Relaxed structures: Pm-3m YMg(100) on I4/mmm Sr2TiO4(001)

1 cell of YMg(100) on 1 of Sr2TiO4(001), with [001] along [010]; the film is strained by +2.1% and +2.1% in the plane and −2.3% along its normal. The learned potential PET-MAD placed the film on the substrate, for up to three pairs of terminations. DFT then relaxed up to 6 Å on each side of the interface, with the rest of the substrate held and the rest of the film rigid, and the same atoms of each slab alone.

The interface (4 Mg, 12 O, 6 Sr, 3 Ti and 4 Y atoms), relaxed in r2SCAN+rVV10:
29
Lattice="3.8813 0 0 0 3.8813 0 0 0 46.08" pbc="T T F"
O 3.874 3.88 7.122
Sr 1.946 1.946 7.288
Ti 0.002 0.004 9.062
O 1.937 0.001 9.075
O 3.878 1.942 9.073
Sr 1.942 1.944 10.92
O 3.876 0.001 11.075
O 1.941 1.941 13.388
Sr 0 0 13.546
O 1.941 0 15.377
O 0 1.941 15.377
Ti 1.941 1.941 15.377
Sr 0 0 17.208
O 1.941 1.941 17.367
O 0.003 3.88 19.685
Sr 1.942 1.94 19.834
Ti 0.003 3.88 21.608
O 0.003 1.939 21.688
O 1.944 3.88 21.688
Sr 1.944 1.939 23.406
O 0.004 3.88 23.773
Y 0.004 3.879 25.928
Mg 1.945 1.938 27.741
Y 0.005 3.879 29.666
Mg 1.946 1.938 31.573
Y 0.005 3.879 33.431
Mg 1.946 1.938 35.254
Y 0.002 3.878 37.122
Mg 1.945 1.937 39.003

The strained slab of Pm-3m YMg(100) alone (4 Mg and 4 Y atoms), relaxed in r2SCAN+rVV10:
8
Lattice="3.8813 0 0 0 3.8813 0 0 0 25.92" pbc="T T F"
Y 0.009 3.878 6.453
Mg 1.95 1.937 8.223
Y 0.01 3.877 10.089
Mg 1.951 1.936 11.976
Y 0.01 3.877 13.834
Mg 1.952 1.935 15.657
Y 0.007 3.876 17.525
Mg 1.95 1.935 19.406

The interface (4 Mg, 12 O, 6 Sr, 3 Ti and 4 Y atoms), relaxed in r2SCAN+rVV10:
29
Lattice="3.8813 0 0 0 3.8813 0 0 0 44.8" pbc="T T F"
O 3.874 3.88 6.619
Sr 1.946 1.946 6.786
Ti 0.002 0.004 8.559
O 1.937 0.001 8.573
O 3.878 1.942 8.571
Sr 1.942 1.944 10.418
O 3.876 0.001 10.572
O 1.941 1.941 12.885
Sr 0 0 13.044
O 1.941 0 14.875
O 0 1.941 14.875
Ti 1.941 1.941 14.875
Sr 0 0 16.706
O 1.941 1.941 16.865
O 0.001 3.881 19.174
Sr 1.941 1.939 19.331
Ti 0 3.879 21.143
O 0.001 1.939 21.16
O 1.942 3.88 21.161
Sr 1.941 1.938 22.968
O 0.001 3.88 23.146
Mg 0.001 3.879 25.156
Y 1.942 1.938 27.212
Mg 0.001 3.878 29.103
Y 1.942 1.937 30.946
Mg 0.001 3.877 32.804
Y 1.938 1.94 34.653
Mg 0.001 3.881 36.503
Y 1.939 1.939 38.271

The strained slab of Pm-3m YMg(100) alone (4 Mg and 4 Y atoms), relaxed in r2SCAN+rVV10:
8
Lattice="3.8813 0 0 0 3.8813 0 0 0 25.92" pbc="T T F"
Mg 0.001 3.874 6.432
Y 1.942 1.933 8.369
Mg 0.001 3.874 10.25
Y 1.942 1.933 12.084
Mg 0.001 3.874 13.942
Y 1.938 1.936 15.791
Mg 0.001 3.877 17.641
Y 1.939 1.935 19.409
